Relaxed point defects in Mg2Sn2As3P (C2)

Each is one defect in a periodic cell, named by the atoms that it adds and removes. Nearby atoms may have rearranged, and its site needn't be the most stable one. Unless it was free, the lattice is the bulk crystal's, which may come from another functional.

One Sn vacancy (As24Mg16P8Sn15), relaxed in r2SCAN+rVV10:
63
Lattice="0 -12.0876 0 -10.4778 6.0438 -5.3481 15.8943 -12.0876 -5.3699" pbc="T T T"
As 5.458 -10.53 -10.679
As 5.353 -16.508 -10.568
Mg 3.52 -12.134 -9.936
Mg 3.408 -6.056 -9.945
As 1.527 -10.543 -9.381
As 6.074 -14.928 -8.8
Sn 6.096 -9.015 -8.645
P 4.175 -13.752 -8.052
P 10.626 -16.519 -8.029
P 4.099 -7.572 -8.03
Sn 8.824 -12.295 -7.865
Sn 8.631 -17.969 -7.433
Sn 2.104 -15.075 -7.373
Sn 2.125 -9.003 -7.363
Sn -4.506 -5.896 -7.321
As 6.567 -16.425 -6.869
As 6.903 -10.687 -6.829
As 13.259 -19.536 -6.68
As 0.118 -13.51 -6.687
As 0.112 -7.48 -6.703
As -6.523 -4.359 -6.586
As -6.404 1.601 -6.647
Mg 4.818 -12.098 -6.165
Mg 11.245 -21.1 -6.1
Mg -1.889 -9.025 -6.094
Mg 4.667 -5.997 -6.123
Mg -1.888 -2.99 -6.097
Mg 11.283 -15.062 -6.037
As 9.284 -13.496 -5.49
As 9.259 -19.512 -5.408
As 2.816 -10.543 -5.365
As -3.848 -7.442 -5.332
As 2.699 -4.474 -5.302
As -3.834 -1.381 -5.348
Mg 7.336 -15.031 -4.729
Mg 7.368 -9.142 -4.744
Mg 0.821 -12.069 -4.62
Mg -5.773 -9.024 -4.552
Mg 0.739 -6.058 -4.588
Mg -5.826 -2.828 -4.544
As 11.895 -10.509 -4.052
As 5.4 -7.498 -4.093
As 5.34 -13.481 -3.991
As -1.148 -10.467 -4.02
As -7.825 -7.48 -4.043
As -1.233 -4.449 -4.027
Sn 9.939 -18.031 -3.364
Sn 9.881 -12.035 -3.409
Sn 3.344 -15.001 -3.304
Sn 3.381 -8.975 -3.345
Sn -3.278 -5.894 -3.314
Sn -3.188 0.164 -3.323
P 7.975 -16.549 -2.747
P 7.951 -10.539 -2.693
P 1.381 -13.556 -2.63
P 1.405 -7.552 -2.604
P -5.169 1.529 -2.644
Sn 6.05 -5.957 -2.081
Sn -0.608 -8.968 -1.951
Sn -0.577 -2.943 -2.003
As -2.591 -1.439 -1.332
Mg 2.026 -5.91 -0.805
Mg 1.94 -11.993 -0.678
